Relaxed structures from a DFT study of Pt on Mo's site at the 1/2⟨111⟩ screw dislocation in Mo (Im-3m)

They can include metastable forms and reference structures, such as a clean host or a free molecule. Learned potentials proposed many of the starting structures, and made any amorphous part.

The defect in the dipole's cell (Mo692Pt), relaxed in PBEsol with the first 510 atoms held:
693
Lattice="26.8772 -24.396 1.3538 26.8772 24.396 -1.3538 0 0 8.1315" pbc="T T T"
Mo 27.551 21.079 -1.038
Mo 37.763 12.198 -0.619
Mo 14.741 12.197 -0.55
Mo 18.612 9.994 -0.378
Mo 18.611 14.401 -0.379
Mo 33.944 14.419 -0.445
Mo 18.619 5.584 -0.28
Mo 22.465 7.778 -0.258
Mo 30.125 7.75 -0.296
Mo 26.304 9.98 -0.275
Mo 22.466 12.197 -0.3
Mo 30.128 12.197 -0.337
Mo 26.304 14.414 -0.275
Mo 22.464 16.616 -0.258
Mo 30.125 16.645 -0.294
Mo 26.291 5.543 -0.197
Mo 26.291 18.851 -0.195
Mo 30.104 21.093 -0.162
Mo 18.591 1.157 -0.052
Mo 9.552 3.385 -0.087
Mo 22.445 3.35 -0.132
Mo 26.25 1.105 -0.048
Mo 26.25 23.29 -0.046
Mo 9.573 7.785 0.066
Mo 18.54 -3.298 0.217
Mo 14.756 -1.093 0.219
Mo 13.46 5.582 0.335
Mo 13.452 9.99 0.295
Mo 36.489 14.414 0.348
Mo 4.481 -1.073 0.375
Mo 50.574 -1.123 0.409
Mo 14.707 -5.544 0.492
Mo 8.275 1.167 0.533
Mo 17.328 7.789 0.514
Mo 17.321 12.197 0.467
Mo 32.672 12.197 0.495
Mo 32.671 16.646 0.538
Mo 37.745 -9.991 0.606
Mo 4.43 3.369 0.609
Mo 21.183 9.991 0.593
Mo 28.854 9.975 0.601
Mo 25.027 12.197 0.622
Mo 21.183 14.403 0.593
Mo 28.854 14.42 0.602
Mo 10.887 -7.77 0.749
Mo 13.476 1.164 0.683
Mo 17.332 3.379 0.684
Mo 28.844 5.531 0.683
Mo 21.181 5.573 0.682
Mo 25.023 7.767 0.661
Mo 25.022 16.627 0.661
Mo 21.18 18.821 0.681
Mo 28.843 18.864 0.685
Mo 10.882 -3.336 0.824
Mo 24.998 3.333 0.777
Mo 8.274 5.585 0.841
Mo 24.997 21.062 0.779
Mo 24.946 -1.106 0.948
Mo 21.143 1.14 0.86
Mo 7.066 -5.528 0.996
Mo 28.752 -3.35 1.032
Mo 17.288 -1.068 1.019
Mo 24.905 -18.852 1.096
Mo 24.905 -5.544 1.097
Mo 21.092 -3.304 1.065
Mo 12.16 3.405 1.129
Mo 12.16 7.783 1.13
Mo 32.578 -18.811 1.182
Mo 21.071 -16.646 1.194
Mo 28.732 -16.617 1.158
Mo 24.893 -14.415 1.175
Mo 21.069 -12.198 1.237
Mo 28.731 -12.198 1.2
Mo 24.893 -9.98 1.175
Mo 21.071 -7.75 1.196
Mo 28.732 -7.779 1.159
Mo 49.321 -3.351 1.222
Mo 7.031 -1.067 1.238
Mo 32.585 -14.402 1.279
Mo 17.252 -9.977 1.346
Mo 32.585 -9.994 1.279
Mo 17.254 -5.528 1.26
Mo 16.033 9.992 1.327
Mo 35.216 12.198 1.302
Mo 16.033 14.403 1.326
Mo 35.217 16.638 1.335
Mo 36.455 -12.198 1.45
Mo 13.438 -3.337 1.432
Mo 3.176 1.141 1.397
Mo 16.046 5.584 1.418
Mo 31.4 9.973 1.448
Mo 31.4 14.422 1.449
Mo 13.434 -12.198 1.52
Mo 13.433 -7.771 1.506
Mo 19.9 7.787 1.502
Mo 23.747 9.985 1.53
Mo 19.897 12.197 1.456
Mo 27.58 12.197 1.513
Mo 23.747 14.409 1.53
Mo 19.899 16.607 1.502
Mo 31.394 18.871 1.538
Mo 40.328 -9.991 1.648
Mo 10.846 1.166 1.581
Mo 6.988 3.379 1.576
Mo 19.891 3.368 1.649
Mo 23.737 5.558 1.61
Mo 27.576 7.757 1.552
Mo 27.576 16.637 1.553
Mo 23.736 18.836 1.611
Mo 16.045 1.166 1.726
Mo 27.551 3.316 1.671
Mo 27.551 21.079 1.672
Mo 27.5 -23.273 1.845
Mo 9.613 -5.544 1.763
Mo 27.5 -1.123 1.845
Mo 23.697 1.122 1.766
Mo 23.645 -21.079 1.938
Mo 23.645 -3.317 1.94
Mo 19.838 -1.074 1.882
Mo 10.861 5.582 1.923
Mo 27.46 -18.837 2
Mo 27.46 -5.559 2.001
Mo 5.78 -3.297 2.04
Mo 9.564 -1.092 2.039
Mo 23.621 -16.638 2.058
Mo 31.297 -16.608 2.109
Mo 27.449 -14.409 2.081
Mo 23.616 -12.198 2.098
Mo 27.449 -9.986 2.081
Mo 23.62 -7.758 2.059
Mo 31.297 -7.788 2.109
Mo 19.802 -5.525 2.075
Mo 15.989 -3.308 2.129
Mo 37.763 12.198 2.091
Mo 19.796 -14.423 2.162
Mo 31.3 -12.198 2.155
Mo 19.796 -9.974 2.163
Mo 1.927 -1.089 2.201
Mo 14.747 7.785 2.193
Mo 14.741 12.197 2.161
Mo 35.164 -14.403 2.285
Mo 15.981 -12.198 2.309
Mo 35.163 -9.993 2.284
Mo 15.98 -7.759 2.277
Mo 51.823 1.105 2.303
Mo 5.729 1.157 2.31
Mo 14.768 3.384 2.347
Mo 18.612 9.994 2.332
Mo 18.611 14.401 2.332
Mo 33.944 14.419 2.266
Mo 18.619 5.584 2.431
Mo 30.125 7.75 2.415
Mo 26.304 9.98 2.436
Mo 22.466 12.197 2.411
Mo 30.128 12.197 2.373
Mo 26.304 14.414 2.436
Mo 30.125 16.645 2.417
Mo 39.037 -12.198 2.483
Mo 12.16 -9.986 2.483
Mo 12.16 -5.555 2.483
Mo 12.159 -1.109 2.486
Mo 26.291 5.543 2.514
Mo 22.465 7.778 2.452
Mo 22.464 16.616 2.452
Mo 26.291 18.851 2.515
Mo 30.104 21.093 2.549
Mo 9.552 3.385 2.624
Mo 22.445 3.35 2.579
Mo 26.25 1.105 2.663
Mo 18.591 1.157 2.659
Mo 26.25 23.29 2.665
Mo 26.199 -21.062 2.832
Mo 8.331 -3.307 2.838
Mo 26.198 -3.333 2.834
Mo 22.392 -1.089 2.766
Mo 9.573 7.785 2.777
Mo 22.353 -18.865 2.926
Mo 30.016 -18.822 2.929
Mo 26.174 -16.628 2.949
Mo 26.174 -7.768 2.95
Mo 30.016 -5.574 2.929
Mo 22.352 -5.531 2.928
Mo 18.54 -3.298 2.928
Mo 14.756 -1.093 2.93
Mo 22.342 -14.42 3.009
Mo 30.013 -14.404 3.018
Mo 26.17 -12.198 2.989
Mo 22.342 -9.975 3.01
Mo 30.013 -9.992 3.018
Mo 13.46 5.582 3.046
Mo 13.452 9.99 3.005
Mo 33.869 -16.606 3.099
Mo 18.525 -12.198 3.116
Mo 33.875 -12.198 3.144
Mo 18.525 -7.75 3.074
Mo 4.481 -1.073 3.086
Mo 50.574 -1.123 3.12
Mo 36.489 14.414 3.059
Mo 14.707 -5.544 3.203
Mo 8.275 1.167 3.243
Mo 17.328 7.789 3.224
Mo 17.321 12.197 3.178
Mo 32.672 12.197 3.205
Mo 32.671 16.646 3.249
Mo 37.745 -14.406 3.317
Mo 14.708 -9.982 3.263
Mo 37.745 -9.991 3.316
Mo 4.43 3.369 3.32
Mo 21.183 9.991 3.303
Mo 28.854 9.975 3.312
Mo 25.027 12.197 3.332
Mo 21.183 14.403 3.303
Mo 28.854 14.42 3.313
Mo 13.476 1.164 3.394
Mo 17.332 3.379 3.394
Mo 28.844 5.531 3.393
Mo 21.181 5.573 3.393
Mo 25.023 7.767 3.371
Mo 25.022 16.627 3.372
Mo 21.18 18.821 3.392
Mo 28.844 18.864 3.396
Mo 10.887 -7.77 3.459
Mo 10.882 -3.336 3.535
Mo 24.998 3.333 3.488
Mo 24.997 21.062 3.489
Mo 21.143 1.14 3.571
Mo 8.274 5.585 3.552
Mo 28.753 -21.045 3.743
Mo 7.066 -5.528 3.707
Mo 28.752 -3.35 3.743
Mo 17.288 -1.068 3.73
Mo 24.946 -1.106 3.658
Mo 24.905 -18.852 3.806
Mo 24.905 -5.544 3.808
Mo 21.092 -3.304 3.775
Mo 12.16 3.405 3.839
Mo 12.16 7.783 3.84
Mo 32.578 -18.811 3.893
Mo 21.071 -16.646 3.905
Mo 28.732 -16.617 3.869
Mo 24.893 -14.415 3.885
Mo 21.069 -12.198 3.948
Mo 28.731 -12.198 3.911
Mo 24.893 -9.98 3.886
Mo 21.071 -7.75 3.906
Mo 28.732 -7.779 3.869
Mo 49.321 -3.351 3.932
Mo 7.031 -1.067 3.949
Mo 32.585 -14.402 3.989
Mo 32.585 -9.994 3.989
Mo 17.254 -5.528 3.97
Mo 16.033 9.992 4.037
Mo 35.216 12.198 4.013
Mo 16.033 14.403 4.036
Mo 35.217 16.638 4.045
Mo 17.253 -9.977 4.056
Mo 13.438 -3.337 4.143
Mo 3.176 1.141 4.108
Mo 16.046 5.584 4.129
Mo 13.434 -12.198 4.23
Mo 36.455 -12.198 4.161
Mo 13.433 -7.771 4.217
Mo 19.9 7.787 4.213
Mo 23.747 9.985 4.24
Mo 31.4 9.973 4.158
Mo 19.897 12.197 4.166
Mo 27.58 12.197 4.223
Mo 23.747 14.409 4.24
Mo 31.4 14.422 4.159
Mo 19.899 16.607 4.212
Mo 31.394 18.871 4.248
Mo 10.846 1.166 4.292
Mo 6.988 3.379 4.286
Mo 23.737 5.558 4.321
Mo 27.576 7.757 4.262
Mo 27.576 16.637 4.264
Mo 23.736 18.836 4.321
Mo 40.328 -9.991 4.359
Mo 16.045 1.166 4.437
Mo 27.551 3.316 4.381
Mo 19.891 3.368 4.359
Mo 27.551 21.079 4.383
Mo 9.613 -5.544 4.473
Mo 23.697 1.122 4.476
Mo 27.5 -23.273 4.556
Mo 23.645 -21.079 4.649
Mo 19.838 -1.074 4.593
Mo 27.5 -1.123 4.556
Mo 10.861 5.582 4.634
Mo 27.46 -18.837 4.71
Mo 27.46 -5.559 4.711
Mo 23.645 -3.317 4.651
Mo 9.564 -1.092 4.749
Mo 23.621 -16.638 4.768
Mo 31.297 -16.608 4.82
Mo 27.449 -14.409 4.792
Mo 23.616 -12.198 4.809
Mo 27.449 -9.986 4.792
Mo 23.62 -7.758 4.77
Mo 31.297 -7.788 4.819
Mo 19.802 -5.525 4.785
Mo 5.78 -3.298 4.751
Mo 15.989 -3.308 4.839
Mo 37.763 12.198 4.802
Mo 19.796 -14.423 4.873
Mo 31.3 -12.198 4.865
Mo 19.796 -9.974 4.874
Mo 1.927 -1.089 4.911
Mo 14.747 7.785 4.903
Mo 14.741 12.197 4.871
Mo 35.164 -14.403 4.996
Mo 15.981 -12.198 5.019
Mo 35.163 -9.993 4.995
Mo 15.98 -7.759 4.987
Mo 51.823 1.105 5.013
Mo 5.729 1.157 5.021
Mo 18.612 9.994 5.043
Mo 18.611 14.401 5.042
Mo 33.944 14.419 4.976
Mo 14.768 3.384 5.058
Mo 18.619 5.584 5.141
Mo 30.125 7.75 5.125
Mo 26.304 9.98 5.146
Mo 22.466 12.197 5.121
Mo 30.128 12.197 5.084
Mo 26.304 14.414 5.146
Mo 30.125 16.645 5.127
Mo 39.037 -12.198 5.193
Mo 12.16 -9.986 5.193
Mo 12.16 -5.555 5.193
Mo 12.159 -1.109 5.196
Mo 26.291 5.543 5.224
Mo 22.465 7.778 5.163
Mo 22.464 16.616 5.163
Mo 26.291 18.851 5.226
Mo 9.552 3.385 5.334
Mo 22.445 3.35 5.289
Mo 30.104 21.093 5.259
Mo 26.25 1.105 5.373
Mo 18.591 1.157 5.369
Mo 26.25 23.29 5.375
Mo 26.199 -21.062 5.543
Mo 8.331 -3.307 5.549
Mo 26.198 -3.333 5.544
Mo 22.392 -1.089 5.476
Mo 9.573 7.785 5.487
Mo 22.353 -18.865 5.636
Mo 30.016 -18.822 5.64
Mo 30.016 -5.574 5.639
Mo 22.352 -5.531 5.639
Mo 18.54 -3.298 5.638
Mo 14.756 -1.093 5.64
Mo 26.174 -16.628 5.66
Mo 22.342 -14.42 5.719
Mo 30.013 -14.404 5.729
Mo 26.17 -12.198 5.7
Mo 22.342 -9.975 5.72
Mo 30.013 -9.992 5.729
Mo 26.174 -7.768 5.661
Mo 13.452 9.99 5.716
Mo 33.869 -16.606 5.809
Mo 18.525 -12.198 5.827
Mo 18.525 -7.75 5.785
Mo 4.481 -1.073 5.796
Mo 50.574 -1.123 5.83
Mo 13.46 5.582 5.756
Mo 36.489 14.414 5.769
Mo 33.875 -12.198 5.854
Mo 14.707 -5.544 5.913
Mo 17.328 7.789 5.935
Mo 17.321 12.197 5.888
Mo 32.672 12.197 5.916
Mo 37.745 -14.406 6.027
Mo 14.708 -9.982 5.973
Mo 37.745 -9.991 6.027
Mo 8.275 1.167 5.954
Mo 4.43 3.369 6.03
Mo 21.183 9.991 6.014
Mo 28.854 9.975 6.022
Mo 25.027 12.197 6.043
Mo 21.183 14.403 6.014
Mo 28.854 14.42 6.024
Mo 32.671 16.646 5.96
Mo 13.476 1.164 6.105
Mo 17.332 3.379 6.105
Mo 28.844 5.531 6.104
Mo 21.181 5.573 6.103
Mo 25.023 7.767 6.082
Mo 25.022 16.627 6.083
Mo 21.18 18.821 6.103
Mo 28.844 18.864 6.107
Mo 10.887 -7.77 6.17
Mo 10.882 -3.336 6.245
Mo 24.998 3.333 6.198
Mo 24.997 21.062 6.2
Mo 21.143 1.14 6.281
Mo 8.274 5.585 6.262
Mo 7.066 -5.528 6.417
Mo 17.288 -1.068 6.44
Mo 24.946 -1.106 6.369
Mo 28.753 -21.045 6.454
Mo 24.905 -18.852 6.517
Mo 24.905 -5.544 6.518
Mo 28.752 -3.35 6.453
Mo 21.092 -3.304 6.486
Mo 32.578 -18.811 6.603
Mo 21.071 -16.646 6.615
Mo 28.732 -16.617 6.579
Mo 24.893 -14.415 6.596
Mo 28.731 -12.198 6.621
Mo 24.893 -9.98 6.596
Mo 21.071 -7.75 6.617
Mo 28.732 -7.779 6.58
Mo 49.321 -3.351 6.643
Mo 12.16 3.405 6.55
Mo 12.16 7.783 6.551
Mo 32.585 -14.402 6.7
Mo 21.069 -12.198 6.658
Mo 32.585 -9.994 6.7
Mo 17.254 -5.528 6.681
Mo 7.031 -1.067 6.659
Mo 16.033 9.992 6.748
Mo 35.216 12.198 6.724
Mo 16.033 14.403 6.747
Mo 17.253 -9.977 6.767
Mo 3.176 1.141 6.819
Mo 16.046 5.584 6.839
Mo 35.217 16.638 6.756
Mo 13.434 -12.198 6.941
Mo 36.455 -12.198 6.871
Mo 13.433 -7.771 6.927
Mo 13.438 -3.337 6.854
Mo 19.9 7.787 6.924
Mo 31.4 9.973 6.869
Mo 19.897 12.197 6.877
Mo 27.58 12.197 6.934
Mo 31.4 14.422 6.87
Mo 19.899 16.607 6.923
Mo 10.846 1.166 7.003
Mo 6.988 3.379 6.997
Mo 23.737 5.558 7.032
Mo 27.576 7.757 6.973
Mo 23.747 9.985 6.951
Mo 23.747 14.409 6.951
Mo 27.576 16.637 6.974
Mo 23.736 18.836 7.032
Mo 31.394 18.871 6.959
Mo 40.328 -9.991 7.069
Mo 16.045 1.166 7.148
Mo 27.551 3.316 7.092
Mo 19.891 3.368 7.07
Mo 9.613 -5.544 7.184
Mo 23.697 1.122 7.187
Mo 27.5 -23.273 7.266
Mo 19.838 -1.074 7.304
Mo 27.5 -1.123 7.266
Mo 10.861 5.582 7.345
Mo 23.645 -21.079 7.359
Mo 27.46 -18.837 7.421
Mo 27.46 -5.559 7.421
Mo 23.645 -3.317 7.361
Mo 23.621 -16.638 7.479
Mo 31.297 -16.608 7.53
Mo 27.449 -14.409 7.502
Mo 23.616 -12.198 7.519
Mo 27.449 -9.986 7.502
Mo 23.62 -7.758 7.48
Mo 31.297 -7.788 7.529
Mo 19.802 -5.525 7.496
Mo 5.78 -3.297 7.462
Mo 15.989 -3.308 7.55
Mo 9.564 -1.092 7.46
Mo 19.796 -14.423 7.583
Mo 31.3 -12.198 7.575
Mo 19.796 -9.974 7.584
Mo 1.927 -1.089 7.622
Mo 14.747 7.785 7.614
Mo 35.164 -14.403 7.705
Mo 15.981 -12.198 7.729
Mo 35.163 -9.993 7.705
Mo 15.98 -7.759 7.698
Mo 51.823 1.105 7.724
Mo 5.729 1.157 7.732
Mo 14.768 3.384 7.769
Mo 39.037 -12.198 7.903
Mo 12.16 -9.986 7.904
Mo 12.16 -5.555 7.904
Mo 12.159 -1.109 7.907
Mo 22.392 -1.089 8.187
Mo 26.199 -21.062 8.253
Mo 22.353 -18.865 8.346
Mo 30.016 -5.574 8.349
Mo 22.352 -5.531 8.349
Mo 8.33 -3.307 8.26
Mo 26.198 -3.333 8.254
Mo 30.016 -18.822 8.35
Mo 26.174 -16.628 8.37
Mo 22.342 -14.42 8.429
Mo 30.013 -14.404 8.439
Mo 26.17 -12.198 8.41
Mo 22.342 -9.975 8.43
Mo 30.013 -9.992 8.439
Mo 26.174 -7.768 8.371
Mo 33.869 -16.606 8.519
Mo 18.525 -12.198 8.537
Mo 18.525 -7.75 8.495
Mo 33.875 -12.198 8.564
Mo 37.745 -14.406 8.737
Mo 14.708 -9.982 8.684
Mo 28.753 -21.045 9.164
Mo 33.947 9.974 -0.441
Mo 30.1 3.304 -0.156
Mo 44.133 5.524 -0.116
Mo 40.391 3.301 -0.017
Mo 40.309 7.757 0.146
Mo 33.866 -3.377 0.23
Mo 37.74 -1.081 0.234
Mo 46.766 -3.371 0.284
Mo 42.931 -1.164 0.339
Mo 36.497 5.518 0.437
Mo 36.492 9.977 0.353
Mo 46.726 1.071 0.51
Mo 32.674 7.748 0.545
Mo 37.74 -5.569 0.57
Mo 32.647 3.296 0.705
Mo 42.896 3.3 0.722
Mo 46.682 5.525 0.709
Mo 41.62 -7.781 0.831
Mo 36.388 1.082 0.783
Mo 28.801 1.087 0.852
Mo 42.855 7.754 0.911
Mo 41.634 -3.357 0.981
Mo 32.601 -1.16 0.969
Mo 45.493 -5.586 1.067
Pt 39.034 1.22 1.138
Mo 39.036 5.524 1.13
Mo 39.037 9.979 1.129
Mo 32.581 -5.585 1.185
Mo 17.25 -14.422 1.342
Mo 36.44 -3.355 1.269
Mo 45.473 -1.161 1.283
Mo 35.219 7.755 1.346
Mo 36.454 -7.78 1.421
Mo 49.273 1.087 1.403
Mo 41.684 1.079 1.463
Mo 35.177 3.302 1.532
Mo 45.426 3.296 1.548
Mo 31.392 5.525 1.546
Mo 40.333 -5.569 1.682
Mo 31.348 1.072 1.743
Mo 41.575 5.517 1.82
Mo 44.201 -7.788 1.863
Mo 35.143 -1.163 1.912
Mo 41.582 9.977 1.904
Mo 31.307 -3.37 1.968
Mo 44.207 -3.377 2.022
Mo 40.334 -1.084 2.014
Mo 37.765 7.758 2.112
Mo 35.156 -5.58 2.2
Mo 48.026 -1.144 2.206
Mo 44.183 1.064 2.341
Mo 37.681 3.304 2.276
Mo 33.947 9.974 2.269
Mo 47.973 3.303 2.41
Mo 33.94 5.525 2.372
Mo 39.037 -7.778 2.481
Mo 39.048 -3.377 2.485
Mo 33.877 1.064 2.631
Mo 30.1 3.304 2.555
Mo 44.128 5.523 2.594
Mo 40.287 3.28 2.718
Mo 42.916 -5.579 2.76
Mo 30.051 -1.143 2.759
Mo 33.868 -3.378 2.936
Mo 40.306 7.755 2.855
Mo 46.767 -3.371 2.995
Mo 37.719 -1.157 2.96
Mo 42.912 -1.161 3.039
Mo 18.523 -16.649 3.065
Mo 33.871 -7.789 3.1
Mo 36.477 5.551 3.15
Mo 36.491 9.978 3.064
Mo 46.725 1.071 3.22
Mo 37.74 -5.568 3.275
Mo 32.674 7.749 3.256
Mo 32.644 3.296 3.42
Mo 42.867 3.295 3.433
Mo 46.68 5.524 3.419
Mo 41.621 -7.782 3.541
Mo 36.37 1.068 3.493
Mo 28.8 1.088 3.562
Mo 42.851 7.749 3.619
Mo 41.638 -3.371 3.678
Mo 32.599 -1.159 3.681
Mo 45.492 -5.585 3.778
Mo 39.027 5.529 3.835
Mo 39.036 9.982 3.838
Mo 32.582 -5.584 3.895
Mo 38.951 1.099 3.883
Mo 36.43 -3.376 3.983
Mo 45.476 -1.162 3.991
Mo 17.25 -14.422 4.052
Mo 36.452 -7.782 4.131
Mo 49.272 1.088 4.114
Mo 35.221 7.753 4.059
Mo 41.612 1.082 4.197
Mo 35.186 3.302 4.246
Mo 45.421 3.294 4.255
Mo 31.393 5.526 4.257
Mo 40.335 -5.576 4.397
Mo 31.347 1.072 4.457
Mo 41.575 5.52 4.524
Mo 44.202 -7.788 4.574
Mo 35.139 -1.175 4.636
Mo 41.581 9.977 4.614
Mo 31.307 -3.37 4.679
Mo 44.204 -3.377 4.73
Mo 40.361 -1.157 4.72
Mo 37.766 7.762 4.827
Mo 35.157 -5.581 4.911
Mo 48.025 -1.144 4.916
Mo 37.741 3.322 4.947
Mo 44.178 1.059 5.036
Mo 33.947 9.974 4.981
Mo 47.973 3.304 5.119
Mo 33.941 5.527 5.086
Mo 39.037 -7.778 5.192
Mo 39.037 -3.391 5.192
Mo 33.897 1.06 5.347
Mo 30.1 3.305 5.267
Mo 44.132 5.527 5.302
Mo 40.333 3.321 5.443
Mo 42.917 -5.582 5.472
Mo 30.05 -1.144 5.469
Mo 40.307 7.761 5.563
Mo 33.87 -3.377 5.652
Mo 46.767 -3.371 5.705
Mo 37.711 -1.157 5.658
Mo 42.937 -1.177 5.746
Mo 18.523 -16.648 5.775
Mo 33.872 -7.788 5.81
Mo 36.493 9.977 5.775
Mo 46.727 1.071 5.927
Mo 36.497 5.52 5.865
Mo 37.738 -5.576 5.987
Mo 32.674 7.749 5.966
Mo 32.652 3.295 6.13
Mo 42.887 3.302 6.14
Mo 46.681 5.525 6.129
Mo 36.462 1.083 6.185
Mo 41.621 -7.783 6.252
Mo 28.802 1.087 6.273
Mo 42.853 7.752 6.33
Mo 41.644 -3.377 6.398
Mo 32.598 -1.161 6.393
Mo 45.492 -5.585 6.488
Mo 39.118 1.098 6.524
Mo 32.581 -5.584 6.606
Mo 39.046 5.529 6.556
Mo 39.039 9.981 6.551
Mo 36.436 -3.37 6.703
Mo 45.475 -1.16 6.702
Mo 17.25 -14.423 6.762
Mo 36.452 -7.782 6.842
Mo 49.274 1.088 6.824
Mo 35.223 7.75 6.769
Mo 41.705 1.064 6.887
Mo 35.207 3.296 6.952
Mo 45.429 3.295 6.965
Mo 31.394 5.525 6.967
Mo 40.333 -5.569 7.108
Mo 31.349 1.072 7.165
Mo 41.596 5.55 7.239
Mo 44.202 -7.789 7.284
Mo 35.162 -1.16 7.342
Mo 41.583 9.978 7.325
Mo 31.307 -3.371 7.39
Mo 44.205 -3.379 7.447
Mo 40.357 -1.162 7.417
Mo 37.768 7.755 7.534
Mo 35.157 -5.578 7.622
Mo 48.024 -1.144 7.626
Mo 37.786 3.281 7.673
Mo 44.197 1.063 7.753
Mo 47.974 3.303 7.831
Mo 33.945 5.523 7.793
Mo 39.037 -7.778 7.902
Mo 39.026 -3.377 7.899
Mo 33.89 1.064 8.043
Mo 42.917 -5.581 8.183
Mo 30.049 -1.143 8.179
Mo 18.523 -16.647 8.485
Mo 33.872 -7.788 8.521
